Relaxed structures: P41212 SiO2(001) on Fm-3m MnS(100)

2 cells of SiO2(001) on 2 of MnS(100), with [1-10] along [01-1]; the film is strained by +4.1% and +3.6% in the plane and −1.5% along its normal. The learned potential PET-MAD placed the film on the substrate, for up to three pairs of terminations. DFT then relaxed up to 6 Å on each side of the interface, with the rest of the substrate held and the rest of the film rigid, and the same atoms of each slab alone.

The interface (28 Mn, 44 O, 28 S and 22 Si atoms), relaxed in r2SCAN+rVV10:
122
Lattice="0 7.261 0 -7.2921 0 0 0 0 48" pbc="T T F"
S -5.47 1.75 6.571
S -1.824 1.75 6.571
S -5.47 5.382 6.571
S -1.824 5.382 6.571
Mn -3.648 3.568 6.759
Mn -0.002 3.568 6.759
Mn -3.648 7.199 6.756
Mn -0.002 7.199 6.756
Mn -5.47 1.754 9.191
Mn -1.824 1.754 9.191
Mn -5.47 5.384 9.19
Mn -1.824 5.384 9.19
S -3.646 3.567 9.275
S 0 3.567 9.275
S -3.646 7.198 9.273
S 0 7.198 9.273
S -5.469 1.753 11.847
S -1.823 1.753 11.847
Mn -3.646 3.568 11.847
Mn 0 3.568 11.847
S -5.469 5.383 11.847
S -1.823 5.383 11.847
Mn -3.646 7.199 11.847
Mn 0 7.199 11.847
Mn -5.469 1.768 14.42
Mn -1.823 1.768 14.42
S -3.646 3.584 14.42
S 0 3.584 14.42
Mn -5.469 5.399 14.42
Mn -1.823 5.399 14.42
S -3.646 7.214 14.42
S 0 7.214 14.42
S -5.469 1.784 16.992
S -1.823 1.784 16.992
Mn -3.646 3.599 16.992
Mn 0 3.599 16.992
S -5.469 5.415 16.992
S -1.823 5.415 16.992
Mn -3.646 7.23 16.992
Mn 0 7.23 16.992
Mn -5.455 1.774 19.472
Mn -1.809 5.404 19.472
S -7.28 3.599 19.589
S -3.643 3.605 19.575
S -7.289 7.235 19.575
S -3.634 7.229 19.589
Mn -1.813 1.8 19.653
Mn -5.459 5.431 19.653
Mn -0.068 0.028 22.107
S -1.846 1.822 22.126
Mn -3.714 3.659 22.107
S -5.492 5.453 22.126
S -5.551 1.801 22.225
S -1.905 5.432 22.225
Mn -7.27 3.571 22.29
Mn -3.624 7.201 22.29
O -3.842 0.382 24.23
O -0.196 4.013 24.23
Si -4.82 1.604 24.285
Si -1.174 5.235 24.285
O -4.119 3.099 24.46
O -0.473 6.73 24.46
O -6.105 1.429 25.249
O -2.459 5.059 25.249
Si -7.261 0.401 25.721
Si -3.615 4.032 25.721
O -1.21 1.259 26.251
O -4.856 4.89 26.251
O -3.072 3.042 26.865
O -6.718 6.672 26.865
Si -2.153 1.835 27.419
Si -5.799 5.466 27.419
O -3.139 0.667 27.932
O -6.785 4.298 27.932
O -1.238 2.405 28.623
O -4.884 6.036 28.623
Si -0.033 3.354 29.127
Si -3.679 6.985 29.127
O -6.106 2.409 29.613
O -2.46 6.039 29.613
O -4.216 0.665 30.328
O -0.57 4.295 30.328
Si -5.166 1.879 30.816
Si -1.52 5.51 30.816
O -4.215 3.093 31.301
O -0.569 6.724 31.301
O -6.11 1.349 32.017
O -2.464 4.98 32.017
Si -0.032 0.399 32.505
Si -3.678 4.029 32.505
O -1.252 1.342 32.99
O -4.898 4.972 32.99
O -3.143 3.087 33.704
O -6.789 6.717 33.704
Si -2.191 1.874 34.193
Si -5.837 5.505 34.193
O -3.143 0.662 34.681
O -6.789 4.293 34.681
O -1.247 2.405 35.394
O -4.893 6.035 35.394
Si -0.033 3.354 35.883
Si -3.679 6.985 35.883
O -6.106 2.409 36.369
O -2.46 6.039 36.369
O -4.212 0.664 37.087
O -0.566 4.295 37.087
Si -5.192 1.854 37.578
Si -1.546 5.485 37.578
O -4.27 3.072 38.104
O -0.624 6.703 38.104
O -6.122 1.284 38.766
O -2.476 4.914 38.766
Si -0.007 0.33 39.305
Si -3.653 3.961 39.305
O -1.161 1.298 39.896
O -4.807 4.929 39.896
O -3.084 2.954 40.437
O -6.73 6.584 40.437
Si -2.545 1.466 40.686
Si -6.191 5.096 40.686
O -3.272 0.375 41.441
O -6.918 4.006 41.441

The strained slab of P41212 SiO2(001) alone (44 O and 22 Si atoms), relaxed in r2SCAN+rVV10:
66
Lattice="0 7.261 0 -7.2921 0 0 0 0 32" pbc="T T F"
O -3.748 7.257 7.286
O -6.219 0.687 8.482
Si -4.603 0.838 8.452
O -4.285 2.427 8.509
O -3.05 4.797 8.494
Si -2.897 6.41 8.452
O -1.303 6.707 8.508
Si -0.135 0.119 9.426
Si -3.749 3.657 9.431
O -3.804 7.202 9.611
O -4.92 4.439 10.199
O -0.891 1.241 10.302
O -6.704 6.372 10.441
O -2.764 3.015 10.532
Si -5.761 5.34 11.234
Si -2.019 1.811 11.321
O -3.038 0.737 11.949
O -6.801 4.316 11.897
O -4.848 6.089 12.356
O -1.255 2.442 12.584
Si -0.037 3.357 13.054
Si -3.683 6.988 13.054
O -6.11 2.411 13.54
O -2.464 6.042 13.54
O -4.22 0.668 14.254
O -0.574 4.298 14.254
Si -5.17 1.882 14.742
Si -1.524 5.512 14.742
O -4.219 3.096 15.228
O -0.573 6.726 15.228
O -6.114 1.352 15.944
O -2.468 4.983 15.944
Si -0.036 0.401 16.431
Si -3.682 4.032 16.431
O -1.256 1.344 16.917
O -4.902 4.975 16.917
O -3.147 3.089 17.631
O -6.793 6.72 17.631
Si -2.195 1.877 18.12
Si -5.841 5.508 18.12
O -3.147 0.665 18.608
O -6.793 4.295 18.608
O -1.251 2.407 19.32
O -4.897 6.038 19.32
Si -0.037 3.357 19.81
Si -3.683 6.988 19.81
O -6.11 2.411 20.295
O -2.464 6.042 20.295
O -4.216 0.667 21.014
O -0.57 4.298 21.014
Si -5.196 1.857 21.505
Si -1.55 5.487 21.505
O -4.274 3.075 22.031
O -0.628 6.706 22.031
O -6.126 1.287 22.693
O -2.48 4.917 22.693
Si -0.011 0.333 23.232
Si -3.657 3.964 23.232
O -1.165 1.301 23.823
O -4.811 4.932 23.823
O -3.088 2.956 24.363
O -6.734 6.587 24.363
Si -2.549 1.468 24.612
Si -6.195 5.099 24.612
O -3.276 0.378 25.368
O -6.922 4.008 25.368

The interface (28 Mn, 44 O, 28 S and 22 Si atoms), relaxed in r2SCAN+rVV10:
122
Lattice="0 7.261 0 -7.2921 0 0 0 0 50.4" pbc="T T F"
S -5.47 1.75 7.699
S -1.824 1.75 7.699
S -5.47 5.382 7.699
S -1.824 5.382 7.699
Mn -3.648 3.568 7.887
Mn -0.002 3.568 7.887
Mn -3.648 7.199 7.884
Mn -0.002 7.199 7.884
Mn -5.47 1.754 10.319
Mn -1.824 1.754 10.319
Mn -5.47 5.384 10.318
Mn -1.824 5.384 10.318
S -3.646 3.567 10.403
S 0 3.567 10.403
S -3.646 7.198 10.401
S 0 7.198 10.401
S -5.469 1.753 12.975
S -1.823 1.753 12.975
Mn -3.646 3.568 12.975
Mn 0 3.568 12.975
S -5.469 5.383 12.975
S -1.823 5.383 12.975
Mn -3.646 7.199 12.975
Mn 0 7.199 12.975
Mn -5.469 1.768 15.548
Mn -1.823 1.768 15.548
S -3.646 3.584 15.548
S 0 3.584 15.548
Mn -5.469 5.399 15.548
Mn -1.823 5.399 15.548
S -3.646 7.214 15.548
S 0 7.214 15.548
S -5.469 1.784 18.12
S -1.823 1.784 18.12
Mn -3.646 3.599 18.12
Mn 0 3.599 18.12
S -5.469 5.415 18.12
S -1.823 5.415 18.12
Mn -3.646 7.23 18.12
Mn 0 7.23 18.12
Mn -1.826 1.762 20.601
Mn -5.473 5.392 20.601
S -7.291 3.586 20.713
S -3.639 3.603 20.707
S -7.285 7.234 20.707
S -3.645 7.216 20.713
Mn -5.461 1.792 20.785
Mn -1.815 5.422 20.785
Mn -7.247 0.092 23.244
Mn -3.601 3.722 23.244
S -5.418 1.818 23.251
S -1.772 5.448 23.251
S -1.827 1.883 23.359
Mn -0.044 3.583 23.394
S -5.473 5.514 23.359
Mn -3.69 7.213 23.393
O -3.245 0.136 25.331
O -6.892 3.767 25.332
Si -2.037 1.13 25.409
Si -5.683 4.761 25.409
O -0.527 0.48 25.62
O -4.174 4.11 25.621
O -2.259 2.404 26.386
O -5.905 6.035 26.386
Si -3.504 3.303 26.892
Si -7.15 6.934 26.892
O -4.677 2.399 27.501
O -1.031 6.029 27.501
O -6.624 0.699 27.999
O -2.978 4.329 27.999
Si -5.686 1.847 28.622
Si -2.04 5.477 28.622
O -6.659 3.026 29.136
O -3.013 6.657 29.136
O -4.816 1.232 29.838
O -1.17 4.863 29.838
Si -3.585 0.314 30.336
Si -7.231 3.945 30.336
O -2.366 1.26 30.822
O -6.012 4.89 30.822
O -0.476 3.004 31.537
O -4.122 6.634 31.537
Si -1.426 1.79 32.025
Si -5.072 5.42 32.025
O -0.475 0.576 32.51
O -4.121 4.206 32.51
O -2.37 2.319 33.226
O -6.016 5.95 33.226
Si -3.584 3.27 33.714
Si -7.23 6.9 33.714
O -4.804 2.327 34.199
O -1.158 5.957 34.199
O -6.695 0.582 34.913
O -3.049 4.212 34.913
Si -5.743 1.794 35.402
Si -2.097 5.425 35.402
O -6.695 3.006 35.89
O -3.049 6.637 35.89
O -4.799 1.264 36.603
O -1.153 4.895 36.603
Si -3.585 0.314 37.092
Si -7.231 3.945 37.092
O -2.366 1.26 37.578
O -6.012 4.89 37.578
O -0.493 3.021 38.298
O -4.139 6.651 38.298
Si -1.465 1.826 38.794
Si -5.111 5.457 38.794
O -0.541 0.634 39.357
O -4.187 4.264 39.357
O -2.432 2.384 39.954
O -6.078 6.014 39.954
Si -3.567 3.371 40.54
Si -7.213 7.002 40.54
O -4.764 2.5 41.184
O -1.118 6.131 41.184
O -6.517 0.681 41.656
O -2.871 4.311 41.656
Si -5.004 1.115 41.961
Si -1.358 4.746 41.961
O -3.957 0.326 42.712
O -0.311 3.956 42.712

The strained slab of P41212 SiO2(001) alone (44 O and 22 Si atoms), relaxed in r2SCAN+rVV10:
66
Lattice="0 7.261 0 -7.2921 0 0 0 0 32" pbc="T T F"
O -3.675 0.019 7.349
Si -2.824 0.866 8.515
Si -4.53 6.438 8.514
O -6.145 6.593 8.547
O -1.229 0.571 8.573
O -2.971 2.48 8.559
O -4.213 4.848 8.569
Si -3.683 3.616 9.492
Si -0.066 7.152 9.491
O -3.731 0.072 9.673
O -4.863 2.82 10.233
O -0.827 6.015 10.342
O -6.646 0.889 10.527
O -2.717 4.258 10.612
Si -5.691 1.934 11.291
Si -1.949 5.464 11.379
O -6.714 2.975 11.954
O -2.949 6.555 12.008
O -4.76 1.202 12.411
O -1.17 4.845 12.638
Si -3.592 0.309 13.109
Si -7.238 3.939 13.109
O -2.373 1.254 13.595
O -6.019 4.885 13.595
O -0.483 2.998 14.31
O -4.129 6.629 14.31
Si -1.433 1.784 14.798
Si -5.079 5.414 14.798
O -0.482 0.57 15.283
O -4.128 4.201 15.283
O -2.377 2.314 15.999
O -6.023 5.944 15.999
Si -3.591 3.264 16.487
Si -7.237 6.895 16.487
O -4.811 2.321 16.972
O -1.165 5.952 16.972
O -6.702 0.576 17.686
O -3.056 4.207 17.686
Si -5.75 1.789 18.175
Si -2.104 5.419 18.175
O -6.702 3.001 18.663
O -3.056 6.631 18.663
O -4.806 1.259 19.375
O -1.159 4.889 19.375
Si -3.592 0.309 19.865
Si -7.238 3.939 19.865
O -2.373 1.254 20.351
O -6.019 4.885 20.351
O -0.499 3.015 21.071
O -4.146 6.646 21.071
Si -1.472 1.821 21.567
Si -5.118 5.451 21.567
O -0.548 0.628 22.13
O -4.194 4.259 22.13
O -2.439 2.378 22.727
O -6.085 6.009 22.727
Si -3.573 3.366 23.313
Si -7.22 6.996 23.313
O -4.771 2.495 23.957
O -1.124 6.125 23.957
O -6.524 0.675 24.429
O -2.877 4.306 24.429
Si -5.011 1.11 24.734
Si -1.365 4.74 24.734
O -3.964 0.32 25.485
O -0.318 3.951 25.485
